Relaxed structures from a DFT study of an adlayer of CH3 on Mo/N-terminated β-Mo2N(001)

They can include metastable forms and reference structures, such as a clean host or a free molecule. Learned potentials proposed many of the starting structures, and made any amorphous part.

A slab (CH3Mo72N36), relaxed in rev-vdW-DF2 with the first 72 atoms held:
112
Lattice="12.0037 0 0 -3.0009 9.0027 0 0 0 27.5" pbc="T T F"
Mo 1.511 1.5 6
Mo 7.512 1.5 6
Mo -1.49 4.501 6
Mo 4.511 4.501 6
Mo 1.51 7.502 6
Mo 7.512 7.502 6
N 0.01 0 6.094
N 6.012 0 6.094
N 3.011 3.001 6.094
N 9.013 3.001 6.094
N 0.01 6.002 6.094
N 6.012 6.002 6.094
Mo 4.511 1.5 6.189
Mo 10.513 1.5 6.189
Mo 1.511 4.501 6.189
Mo 7.512 4.501 6.189
Mo -1.49 7.502 6.189
Mo 4.511 7.502 6.189
Mo 3.011 0 7.997
Mo 9.013 0 7.997
Mo 0.01 3.001 7.997
Mo 6.012 3.001 7.997
Mo 3.011 6.002 7.997
Mo 9.013 6.002 7.997
N 1.511 1.5 8.091
N 7.512 1.5 8.091
N -1.49 4.501 8.091
N 4.511 4.501 8.091
N 1.51 7.502 8.091
N 7.512 7.502 8.091
Mo 0.01 0 8.185
Mo 6.012 0 8.185
Mo 3.011 3.001 8.185
Mo 9.013 3.001 8.185
Mo 0.01 6.002 8.185
Mo 6.012 6.002 8.185
Mo 4.511 1.5 9.993
Mo 10.513 1.5 9.993
Mo 1.511 4.501 9.993
Mo 7.512 4.501 9.993
Mo -1.49 7.502 9.993
Mo 4.511 7.502 9.993
N 3.011 0 10.088
N 9.013 0 10.088
N 0.01 3.001 10.088
N 6.012 3.001 10.088
N 3.011 6.002 10.088
N 9.013 6.002 10.088
Mo 1.511 1.5 10.182
Mo 7.512 1.5 10.182
Mo -1.49 4.501 10.182
Mo 4.511 4.501 10.182
Mo 1.51 7.502 10.182
Mo 7.512 7.502 10.182
Mo 0.01 0 11.99
Mo 6.012 0 11.99
Mo 3.011 3.001 11.99
Mo 9.013 3.001 11.99
Mo 0.01 6.002 11.99
Mo 6.012 6.002 11.99
N 4.511 1.5 12.084
N 10.513 1.5 12.084
N 1.511 4.501 12.084
N 7.512 4.501 12.084
N -1.49 7.502 12.084
N 4.511 7.502 12.084
Mo 3.011 0 12.178
Mo 9.013 0 12.178
Mo 0.01 3.001 12.178
Mo 6.012 3.001 12.178
Mo 3.011 6.002 12.178
Mo 9.013 6.002 12.178
N -2.993 8.996 14.045
N 6.011 0.003 14.06
Mo 1.504 1.497 14.12
N 3.008 3.003 14.053
N 9.012 3.007 14.058
N 0.012 6.002 14.063
N 6.008 6.004 14.068
Mo 7.509 1.5 14.159
Mo -1.475 4.498 14.166
Mo 1.541 4.53 14.247
Mo 4.517 4.498 14.165
Mo 1.526 7.487 14.159
Mo 7.537 7.507 14.174
Mo 4.502 1.499 14.26
Mo 10.512 1.522 14.256
Mo 7.521 4.52 14.267
Mo -1.504 7.509 14.276
Mo 4.513 7.513 14.267
Mo 3.044 3.042 16.049
Mo 6.006 2.993 15.978
Mo 3.01 5.99 15.983
Mo 9.003 6.002 16.006
Mo 0.025 8.969 15.976
Mo 5.978 8.985 15.966
Mo 5.991 0.024 16.057
Mo 11.956 0.118 16.102
Mo -0.057 2.878 16.056
Mo 8.981 3.051 16.051
Mo -0.001 6.01 16.056
Mo 6.011 6.01 16.065
N 1.617 1.489 16.22
N 7.517 1.507 16.325
N -1.488 4.51 16.327
N 4.538 4.519 16.345
N 1.535 7.481 16.334
N 7.515 7.515 16.317
C -0.487 1.714 17.959
H 11.767 0.614 18.154
H 10.533 1.857 18.43
H 0.287 2.207 18.576

A slab (CH3Mo72N36), relaxed in rev-vdW-DF2 with the first 72 atoms held:
112
Lattice="12.0037 0 0 -3.0009 9.0027 0 0 0 27.5" pbc="T T F"
Mo 1.511 1.5 6
Mo 7.512 1.5 6
Mo -1.49 4.501 6
Mo 4.511 4.501 6
Mo 1.51 7.502 6
Mo 7.512 7.502 6
N 0.01 0 6.094
N 6.012 0 6.094
N 3.011 3.001 6.094
N 9.013 3.001 6.094
N 0.01 6.002 6.094
N 6.012 6.002 6.094
Mo 4.511 1.5 6.189
Mo 10.513 1.5 6.189
Mo 1.511 4.501 6.189
Mo 7.512 4.501 6.189
Mo -1.49 7.502 6.189
Mo 4.511 7.502 6.189
Mo 3.011 0 7.997
Mo 9.013 0 7.997
Mo 0.01 3.001 7.997
Mo 6.012 3.001 7.997
Mo 3.011 6.002 7.997
Mo 9.013 6.002 7.997
N 1.511 1.5 8.091
N 7.512 1.5 8.091
N -1.49 4.501 8.091
N 4.511 4.501 8.091
N 1.51 7.502 8.091
N 7.512 7.502 8.091
Mo 0.01 0 8.185
Mo 6.012 0 8.185
Mo 3.011 3.001 8.185
Mo 9.013 3.001 8.185
Mo 0.01 6.002 8.185
Mo 6.012 6.002 8.185
Mo 4.511 1.5 9.993
Mo 10.513 1.5 9.993
Mo 1.511 4.501 9.993
Mo 7.512 4.501 9.993
Mo -1.49 7.502 9.993
Mo 4.511 7.502 9.993
N 3.011 0 10.088
N 9.013 0 10.088
N 0.01 3.001 10.088
N 6.012 3.001 10.088
N 3.011 6.002 10.088
N 9.013 6.002 10.088
Mo 1.511 1.5 10.182
Mo 7.512 1.5 10.182
Mo -1.49 4.501 10.182
Mo 4.511 4.501 10.182
Mo 1.51 7.502 10.182
Mo 7.512 7.502 10.182
Mo 0.01 0 11.99
Mo 6.012 0 11.99
Mo 3.011 3.001 11.99
Mo 9.013 3.001 11.99
Mo 0.01 6.002 11.99
Mo 6.012 6.002 11.99
N 4.511 1.5 12.084
N 10.513 1.5 12.084
N 1.511 4.501 12.084
N 7.512 4.501 12.084
N -1.49 7.502 12.084
N 4.511 7.502 12.084
Mo 3.011 0 12.178
Mo 9.013 0 12.178
Mo 0.01 3.001 12.178
Mo 6.012 3.001 12.178
Mo 3.011 6.002 12.178
Mo 9.013 6.002 12.178
N 3.011 3.008 14.047
N 0.011 0 14.056
Mo 1.515 1.512 14.129
N 9.014 3.001 14.062
N 0.004 6.013 14.065
N 6.017 5.999 14.066
N 3.014 8.998 14.056
Mo 7.51 1.507 14.161
Mo -1.507 4.52 14.161
Mo 4.485 4.491 14.171
Mo 1.49 7.515 14.174
Mo 7.508 7.506 14.166
Mo 4.528 1.493 14.251
Mo 10.527 1.505 14.258
Mo 1.519 4.498 14.256
Mo 7.508 4.488 14.271
Mo -1.498 7.497 14.265
Mo 4.51 7.484 14.261
Mo 9.019 0.007 15.978
Mo 3.062 0.087 16.022
Mo -0.001 3.028 15.971
Mo 6.038 3.011 15.976
Mo 3.02 5.992 15.994
Mo 9.012 6.008 15.979
Mo 3.052 8.945 16.045
Mo 3.077 2.88 16.122
Mo 9.035 2.977 16.059
Mo 0.023 5.977 16.059
Mo 6.009 5.994 16.063
Mo 8.976 8.963 16.053
N 1.415 1.503 16.229
N 7.51 1.492 16.327
N 4.508 4.489 16.317
N 10.492 4.514 16.337
N 1.51 7.489 16.33
N 7.485 7.482 16.343
C 3.563 1.659 17.956
H 3.26 0.567 18.093
H 4.565 1.734 18.404
H 2.832 2.158 18.622

A slab (C3H9Mo72N36), relaxed in rev-vdW-DF2 with the first 72 atoms held:
120
Lattice="12.0037 0 0 -3.0009 9.0027 0 0 0 27.5" pbc="T T F"
Mo 1.511 1.5 6
Mo 7.512 1.5 6
Mo -1.49 4.501 6
Mo 4.511 4.501 6
Mo 1.51 7.502 6
Mo 7.512 7.502 6
N 0.01 0 6.094
N 6.012 0 6.094
N 3.011 3.001 6.094
N 9.013 3.001 6.094
N 0.01 6.002 6.094
N 6.012 6.002 6.094
Mo 4.511 1.5 6.189
Mo 10.513 1.5 6.189
Mo 1.511 4.501 6.189
Mo 7.512 4.501 6.189
Mo -1.49 7.502 6.189
Mo 4.511 7.502 6.189
Mo 3.011 0 7.997
Mo 9.013 0 7.997
Mo 0.01 3.001 7.997
Mo 6.012 3.001 7.997
Mo 3.011 6.002 7.997
Mo 9.013 6.002 7.997
N 1.511 1.5 8.091
N 7.512 1.5 8.091
N -1.49 4.501 8.091
N 4.511 4.501 8.091
N 1.51 7.502 8.091
N 7.512 7.502 8.091
Mo 0.01 0 8.185
Mo 6.012 0 8.185
Mo 3.011 3.001 8.185
Mo 9.013 3.001 8.185
Mo 0.01 6.002 8.185
Mo 6.012 6.002 8.185
Mo 4.511 1.5 9.993
Mo 10.513 1.5 9.993
Mo 1.511 4.501 9.993
Mo 7.512 4.501 9.993
Mo -1.49 7.502 9.993
Mo 4.511 7.502 9.993
N 3.011 0 10.088
N 9.013 0 10.088
N 0.01 3.001 10.088
N 6.012 3.001 10.088
N 3.011 6.002 10.088
N 9.013 6.002 10.088
Mo 1.511 1.5 10.182
Mo 7.512 1.5 10.182
Mo -1.49 4.501 10.182
Mo 4.511 4.501 10.182
Mo 1.51 7.502 10.182
Mo 7.512 7.502 10.182
Mo 0.01 0 11.99
Mo 6.012 0 11.99
Mo 3.011 3.001 11.99
Mo 9.013 3.001 11.99
Mo 0.01 6.002 11.99
Mo 6.012 6.002 11.99
N 4.511 1.5 12.084
N 10.513 1.5 12.084
N 1.511 4.501 12.084
N 7.512 4.501 12.084
N -1.49 7.502 12.084
N 4.511 7.502 12.084
Mo 3.011 0 12.178
Mo 9.013 0 12.178
Mo 0.01 3.001 12.178
Mo 6.012 3.001 12.178
Mo 3.011 6.002 12.178
Mo 9.013 6.002 12.178
N 3.008 2.991 14.046
N 6.009 5.992 14.046
N -2.994 8.992 14.045
N 6.022 0.001 14.055
Mo 1.51 1.511 14.129
N 9.023 3.002 14.055
Mo 4.511 4.512 14.13
N 0.02 6.003 14.055
Mo 7.513 7.513 14.129
Mo 4.571 1.538 14.244
Mo 7.51 1.516 14.156
Mo -1.492 4.517 14.156
Mo 7.572 4.539 14.244
Mo -1.43 7.54 14.244
Mo 1.508 7.519 14.156
Mo 10.538 1.495 14.266
Mo 1.535 4.496 14.266
Mo 4.536 7.497 14.266
Mo 5.888 2.925 16.031
Mo -0.018 2.998 15.993
Mo 9.08 2.95 16.045
Mo 8.889 5.927 16.031
Mo 0.077 5.952 16.045
Mo 2.983 5.999 15.994
Mo -0.114 8.927 16.031
Mo 3.078 8.952 16.045
Mo 5.984 8.999 15.994
Mo 0.157 -0.001 16.091
Mo 3.159 3 16.091
Mo 6.159 6 16.091
N 1.543 1.634 16.23
N 4.544 4.634 16.231
N 7.544 7.635 16.23
N 7.513 1.521 16.321
N -1.49 4.523 16.321
N 1.511 7.523 16.321
C 4.79 2.511 17.962
C 7.79 5.511 17.961
C -1.214 8.514 17.962
H 3.685 2.741 18.145
H 6.684 5.741 18.145
H -2.319 8.744 18.144
H 4.936 1.522 18.421
H 7.935 4.521 18.418
H -1.067 7.526 18.421
H 2.265 0.279 18.599
H 5.269 3.278 18.6
H 8.269 6.277 18.6

A slab (C3H9Mo72N36), relaxed in rev-vdW-DF2 with the first 72 atoms held:
120
Lattice="12.0037 0 0 -3.0009 9.0027 0 0 0 27.5" pbc="T T F"
Mo 1.511 1.5 6
Mo 7.512 1.5 6
Mo -1.49 4.501 6
Mo 4.511 4.501 6
Mo 1.51 7.502 6
Mo 7.512 7.502 6
N 0.01 0 6.094
N 6.012 0 6.094
N 3.011 3.001 6.094
N 9.013 3.001 6.094
N 0.01 6.002 6.094
N 6.012 6.002 6.094
Mo 4.511 1.5 6.189
Mo 10.513 1.5 6.189
Mo 1.511 4.501 6.189
Mo 7.512 4.501 6.189
Mo -1.49 7.502 6.189
Mo 4.511 7.502 6.189
Mo 3.011 0 7.997
Mo 9.013 0 7.997
Mo 0.01 3.001 7.997
Mo 6.012 3.001 7.997
Mo 3.011 6.002 7.997
Mo 9.013 6.002 7.997
N 1.511 1.5 8.091
N 7.512 1.5 8.091
N -1.49 4.501 8.091
N 4.511 4.501 8.091
N 1.51 7.502 8.091
N 7.512 7.502 8.091
Mo 0.01 0 8.185
Mo 6.012 0 8.185
Mo 3.011 3.001 8.185
Mo 9.013 3.001 8.185
Mo 0.01 6.002 8.185
Mo 6.012 6.002 8.185
Mo 4.511 1.5 9.993
Mo 10.513 1.5 9.993
Mo 1.511 4.501 9.993
Mo 7.512 4.501 9.993
Mo -1.49 7.502 9.993
Mo 4.511 7.502 9.993
N 3.011 0 10.088
N 9.013 0 10.088
N 0.01 3.001 10.088
N 6.012 3.001 10.088
N 3.011 6.002 10.088
N 9.013 6.002 10.088
Mo 1.511 1.5 10.182
Mo 7.512 1.5 10.182
Mo -1.49 4.501 10.182
Mo 4.511 4.501 10.182
Mo 1.51 7.502 10.182
Mo 7.512 7.502 10.182
Mo 0.01 0 11.99
Mo 6.012 0 11.99
Mo 3.011 3.001 11.99
Mo 9.013 3.001 11.99
Mo 0.01 6.002 11.99
Mo 6.012 6.002 11.99
N 4.511 1.5 12.084
N 10.513 1.5 12.084
N 1.511 4.501 12.084
N 7.512 4.501 12.084
N -1.49 7.502 12.084
N 4.511 7.502 12.084
Mo 3.011 0 12.178
Mo 9.013 0 12.178
Mo 0.01 3.001 12.178
Mo 6.012 3.001 12.178
Mo 3.011 6.002 12.178
Mo 9.013 6.002 12.178
N 11.997 0 14.04
N 3.013 2.99 14.045
N 0.006 5.999 14.039
Mo 1.509 1.513 14.081
N 9.008 2.998 14.063
N 6.011 5.989 14.07
Mo 1.502 7.498 14.146
N 3.022 8.992 14.057
Mo 4.564 1.522 14.236
Mo 7.506 1.523 14.174
Mo -1.493 4.533 14.16
Mo 1.533 4.491 14.247
Mo 4.5 4.497 14.183
Mo -1.459 7.508 14.242
Mo 7.515 7.534 14.174
Mo 10.544 1.504 14.273
Mo 7.566 4.543 14.251
Mo 4.533 7.511 14.265
Mo 6.085 0.007 16.049
Mo -0.021 2.994 15.959
Mo 2.917 5.964 16.026
Mo 8.992 5.962 15.978
Mo -0.137 8.942 16.005
Mo 6.003 8.982 16.003
Mo 5.923 2.927 16.064
Mo 3.206 2.969 16.086
Mo 9.05 2.988 16.055
Mo 0.165 5.934 16.108
Mo 6.059 6.036 16.061
Mo -2.881 8.94 16.088
N 1.501 1.62 16.173
N 7.561 1.516 16.339
N -1.49 4.547 16.32
N 4.555 4.618 16.3
N 7.546 7.529 16.338
N 1.514 7.612 16.257
C 4.702 2.404 17.936
C -1.254 8.555 17.948
C 1.343 5.434 17.956
H 2.433 5.726 18.112
H -2.352 8.808 18.142
H 3.633 2.716 18.169
H 4.802 1.405 18.386
H 1.248 4.432 18.398
H -1.114 7.576 18.425
H 5.283 3.131 18.538
H 2.236 0.331 18.563
H 0.838 6.17 18.616

A slab (C3H9Mo72N36), relaxed in rev-vdW-DF2 with the first 72 atoms held:
120
Lattice="12.0037 0 0 -3.0009 9.0027 0 0 0 27.5" pbc="T T F"
Mo 1.511 1.5 6
Mo 7.512 1.5 6
Mo -1.49 4.501 6
Mo 4.511 4.501 6
Mo 1.51 7.502 6
Mo 7.512 7.502 6
N 0.01 0 6.094
N 6.012 0 6.094
N 3.011 3.001 6.094
N 9.013 3.001 6.094
N 0.01 6.002 6.094
N 6.012 6.002 6.094
Mo 4.511 1.5 6.189
Mo 10.513 1.5 6.189
Mo 1.511 4.501 6.189
Mo 7.512 4.501 6.189
Mo -1.49 7.502 6.189
Mo 4.511 7.502 6.189
Mo 3.011 0 7.997
Mo 9.013 0 7.997
Mo 0.01 3.001 7.997
Mo 6.012 3.001 7.997
Mo 3.011 6.002 7.997
Mo 9.013 6.002 7.997
N 1.511 1.5 8.091
N 7.512 1.5 8.091
N -1.49 4.501 8.091
N 4.511 4.501 8.091
N 1.51 7.502 8.091
N 7.512 7.502 8.091
Mo 0.01 0 8.185
Mo 6.012 0 8.185
Mo 3.011 3.001 8.185
Mo 9.013 3.001 8.185
Mo 0.01 6.002 8.185
Mo 6.012 6.002 8.185
Mo 4.511 1.5 9.993
Mo 10.513 1.5 9.993
Mo 1.511 4.501 9.993
Mo 7.512 4.501 9.993
Mo -1.49 7.502 9.993
Mo 4.511 7.502 9.993
N 3.011 0 10.088
N 9.013 0 10.088
N 0.01 3.001 10.088
N 6.012 3.001 10.088
N 3.011 6.002 10.088
N 9.013 6.002 10.088
Mo 1.511 1.5 10.182
Mo 7.512 1.5 10.182
Mo -1.49 4.501 10.182
Mo 4.511 4.501 10.182
Mo 1.51 7.502 10.182
Mo 7.512 7.502 10.182
Mo 0.01 0 11.99
Mo 6.012 0 11.99
Mo 3.011 3.001 11.99
Mo 9.013 3.001 11.99
Mo 0.01 6.002 11.99
Mo 6.012 6.002 11.99
N 4.511 1.5 12.084
N 10.513 1.5 12.084
N 1.511 4.501 12.084
N 7.512 4.501 12.084
N -1.49 7.502 12.084
N 4.511 7.502 12.084
Mo 3.011 0 12.178
Mo 9.013 0 12.178
Mo 0.01 3.001 12.178
Mo 6.012 3.001 12.178
Mo 3.011 6.002 12.178
Mo 9.013 6.002 12.178
N 3.006 2.998 14.042
N 9.008 2.997 14.044
N 3.012 8.995 14.049
Mo 7.533 1.495 14.07
N 0.005 6.008 14.063
N 6.009 6.002 14.054
N -2.991 9.001 14.064
Mo 1.534 1.501 14.159
Mo 1.51 4.535 14.245
Mo 4.5 4.502 14.152
Mo 10.49 4.496 14.156
Mo 7.536 4.551 14.238
Mo 1.567 7.502 14.189
Mo 7.553 7.482 14.169
Mo -1.442 7.559 14.246
Mo 4.512 1.542 14.265
Mo 10.511 1.526 14.264
Mo 4.549 7.555 14.254
Mo 5.949 2.841 16.016
Mo -0.013 2.946 15.964
Mo 0.006 6.096 16.049
Mo 6 6.092 16.043
Mo -0.029 8.991 15.987
Mo 6.017 8.982 15.982
Mo 11.987 0.034 16.056
Mo 5.949 0.093 16.098
Mo 2.924 3.178 16.092
Mo 9.016 3.175 16.093
Mo 2.949 5.892 16.076
Mo 8.952 5.89 16.068
N 7.628 1.496 16.153
N 1.542 1.506 16.316
N -1.351 4.529 16.288
N 4.625 4.5 16.268
N 1.532 7.534 16.347
N 7.549 7.517 16.342
C 5.614 1.733 17.963
C 2.453 4.689 17.96
C 8.465 4.742 17.956
H 5.851 0.628 18.149
H 8.706 3.638 18.141
H 2.71 3.604 18.181
H 1.466 4.836 18.421
H 7.467 4.873 18.398
H 4.646 1.892 18.457
H 6.417 2.204 18.561
H 3.219 5.223 18.555
H 9.215 5.235 18.602

A slab (C3H9Mo72N36), relaxed in rev-vdW-DF2 with the first 72 atoms held:
120
Lattice="12.0037 0 0 -3.0009 9.0027 0 0 0 27.5" pbc="T T F"
Mo 1.511 1.5 6
Mo 7.512 1.5 6
Mo -1.49 4.501 6
Mo 4.511 4.501 6
Mo 1.51 7.502 6
Mo 7.512 7.502 6
N 0.01 0 6.094
N 6.012 0 6.094
N 3.011 3.001 6.094
N 9.013 3.001 6.094
N 0.01 6.002 6.094
N 6.012 6.002 6.094
Mo 4.511 1.5 6.189
Mo 10.513 1.5 6.189
Mo 1.511 4.501 6.189
Mo 7.512 4.501 6.189
Mo -1.49 7.502 6.189
Mo 4.511 7.502 6.189
Mo 3.011 0 7.997
Mo 9.013 0 7.997
Mo 0.01 3.001 7.997
Mo 6.012 3.001 7.997
Mo 3.011 6.002 7.997
Mo 9.013 6.002 7.997
N 1.511 1.5 8.091
N 7.512 1.5 8.091
N -1.49 4.501 8.091
N 4.511 4.501 8.091
N 1.51 7.502 8.091
N 7.512 7.502 8.091
Mo 0.01 0 8.185
Mo 6.012 0 8.185
Mo 3.011 3.001 8.185
Mo 9.013 3.001 8.185
Mo 0.01 6.002 8.185
Mo 6.012 6.002 8.185
Mo 4.511 1.5 9.993
Mo 10.513 1.5 9.993
Mo 1.511 4.501 9.993
Mo 7.512 4.501 9.993
Mo -1.49 7.502 9.993
Mo 4.511 7.502 9.993
N 3.011 0 10.088
N 9.013 0 10.088
N 0.01 3.001 10.088
N 6.012 3.001 10.088
N 3.011 6.002 10.088
N 9.013 6.002 10.088
Mo 1.511 1.5 10.182
Mo 7.512 1.5 10.182
Mo -1.49 4.501 10.182
Mo 4.511 4.501 10.182
Mo 1.51 7.502 10.182
Mo 7.512 7.502 10.182
Mo 0.01 0 11.99
Mo 6.012 0 11.99
Mo 3.011 3.001 11.99
Mo 9.013 3.001 11.99
Mo 0.01 6.002 11.99
Mo 6.012 6.002 11.99
N 4.511 1.5 12.084
N 10.513 1.5 12.084
N 1.511 4.501 12.084
N 7.512 4.501 12.084
N -1.49 7.502 12.084
N 4.511 7.502 12.084
Mo 3.011 0 12.178
Mo 9.013 0 12.178
Mo 0.01 3.001 12.178
Mo 6.012 3.001 12.178
Mo 3.011 6.002 12.178
Mo 9.013 6.002 12.178
N 3.012 2.991 14.045
N -2.996 8.998 14.045
N 3.015 8.996 14.044
Mo 1.51 1.522 14.087
N 9.018 2.99 14.06
Mo 4.505 4.482 14.147
N 0.009 6.001 14.057
N 6.022 5.994 14.06
Mo 4.583 1.525 14.249
Mo 7.511 1.506 14.157
Mo -1.501 4.51 14.158
Mo 7.563 4.542 14.248
Mo 1.51 7.538 14.163
Mo 4.544 7.504 14.249
Mo 7.513 7.551 14.185
Mo 10.575 1.528 14.253
Mo 1.536 4.505 14.263
Mo -1.455 7.514 14.258
Mo -0.01 2.998 15.982
Mo 0.077 5.954 16.046
Mo 2.957 5.987 15.961
Mo 6.09 6.005 16.046
Mo 8.988 5.965 15.976
Mo -0.132 8.942 16.026
Mo 5.898 2.941 16.062
Mo 3.181 3.008 16.094
Mo 9.087 3.006 16.051
Mo -2.887 8.939 16.095
Mo 3.162 8.914 16.094
Mo 5.897 8.937 16.075
N 1.511 1.616 16.176
N 7.521 1.598 16.267
N -1.473 4.544 16.348
N 4.532 4.644 16.275
N 1.499 7.534 16.31
N 7.546 7.523 16.34
C 4.726 2.503 17.963
C 4.687 8.428 17.955
C -1.227 8.56 17.965
H -2.338 8.767 18.144
H 3.631 2.772 18.152
H 3.609 8.701 18.187
H 4.846 1.515 18.424
H 4.827 7.441 18.418
H -1.056 7.585 18.446
H 8.241 0.185 18.543
H 2.225 0.352 18.588
H 5.238 3.264 18.581

A slab (C5H15Mo72N36), relaxed in rev-vdW-DF2 with the first 72 atoms held:
128
Lattice="12.0037 0 0 -3.0009 9.0027 0 0 0 27.5" pbc="T T F"
Mo 1.511 1.5 6
Mo 7.512 1.5 6
Mo -1.49 4.501 6
Mo 4.511 4.501 6
Mo 1.51 7.502 6
Mo 7.512 7.502 6
N 0.01 0 6.094
N 6.012 0 6.094
N 3.011 3.001 6.094
N 9.013 3.001 6.094
N 0.01 6.002 6.094
N 6.012 6.002 6.094
Mo 4.511 1.5 6.189
Mo 10.513 1.5 6.189
Mo 1.511 4.501 6.189
Mo 7.512 4.501 6.189
Mo -1.49 7.502 6.189
Mo 4.511 7.502 6.189
Mo 3.011 0 7.997
Mo 9.013 0 7.997
Mo 0.01 3.001 7.997
Mo 6.012 3.001 7.997
Mo 3.011 6.002 7.997
Mo 9.013 6.002 7.997
N 1.511 1.5 8.091
N 7.512 1.5 8.091
N -1.49 4.501 8.091
N 4.511 4.501 8.091
N 1.51 7.502 8.091
N 7.512 7.502 8.091
Mo 0.01 0 8.185
Mo 6.012 0 8.185
Mo 3.011 3.001 8.185
Mo 9.013 3.001 8.185
Mo 0.01 6.002 8.185
Mo 6.012 6.002 8.185
Mo 4.511 1.5 9.993
Mo 10.513 1.5 9.993
Mo 1.511 4.501 9.993
Mo 7.512 4.501 9.993
Mo -1.49 7.502 9.993
Mo 4.511 7.502 9.993
N 3.011 0 10.088
N 9.013 0 10.088
N 0.01 3.001 10.088
N 6.012 3.001 10.088
N 3.011 6.002 10.088
N 9.013 6.002 10.088
Mo 1.511 1.5 10.182
Mo 7.512 1.5 10.182
Mo -1.49 4.501 10.182
Mo 4.511 4.501 10.182
Mo 1.51 7.502 10.182
Mo 7.512 7.502 10.182
Mo 0.01 0 11.99
Mo 6.012 0 11.99
Mo 3.011 3.001 11.99
Mo 9.013 3.001 11.99
Mo 0.01 6.002 11.99
Mo 6.012 6.002 11.99
N 4.511 1.5 12.084
N 10.513 1.5 12.084
N 1.511 4.501 12.084
N 7.512 4.501 12.084
N -1.49 7.502 12.084
N 4.511 7.502 12.084
Mo 3.011 0 12.178
Mo 9.013 0 12.178
Mo 0.01 3.001 12.178
Mo 6.012 3.001 12.178
Mo 3.011 6.002 12.178
Mo 9.013 6.002 12.178
N 3.002 3.004 14.029
N 0.002 5.995 14.047
N 3.01 8.991 14.045
Mo 1.505 1.524 14.125
N 9.022 2.991 14.061
Mo 4.52 4.513 14.128
N 6.02 5.995 14.052
Mo 1.513 7.513 14.059
N -2.988 8.99 14.053
Mo 4.539 1.498 14.246
Mo 7.501 1.482 14.166
Mo -1.475 4.547 14.202
Mo 1.587 4.534 14.245
Mo 7.582 4.546 14.231
Mo 4.59 7.537 14.244
Mo 7.537 7.5 14.181
Mo 10.561 1.568 14.251
Mo -1.423 7.557 14.259
Mo -0.066 2.872 16.049
Mo 5.872 2.95 16.017
Mo 9.015 3.064 16.044
Mo 2.867 5.942 16.009
Mo -0.019 8.947 15.954
Mo 5.89 8.931 16.032
Mo 0.015 0.125 16.095
Mo 3.192 2.945 16.069
Mo 0.108 5.931 16.091
Mo 8.928 5.939 16.092
Mo 6.21 5.953 16.096
Mo 3.204 9.001 16.082
N 1.619 1.539 16.23
N 4.522 4.64 16.235
N 1.519 7.605 16.156
N 7.544 1.635 16.302
N 7.556 7.611 16.285
N -1.463 4.519 16.354
C 4.709 8.457 17.944
C -0.485 1.745 17.967
C 4.768 2.547 17.966
C 7.7 5.401 17.956
C 1.792 5.574 17.963
H 3.655 2.717 18.144
H 0.678 5.768 18.141
H -0.217 0.654 18.166
H 6.644 5.728 18.208
H 3.631 8.74 18.168
H 10.53 1.873 18.429
H 7.803 4.408 18.416
H 4.821 7.461 18.391
H 4.956 1.579 18.452
H 1.974 4.607 18.452
H 8.309 6.13 18.528
H 8.266 0.194 18.552
H 0.273 2.262 18.587
H 5.215 3.357 18.573
H 2.235 6.381 18.575
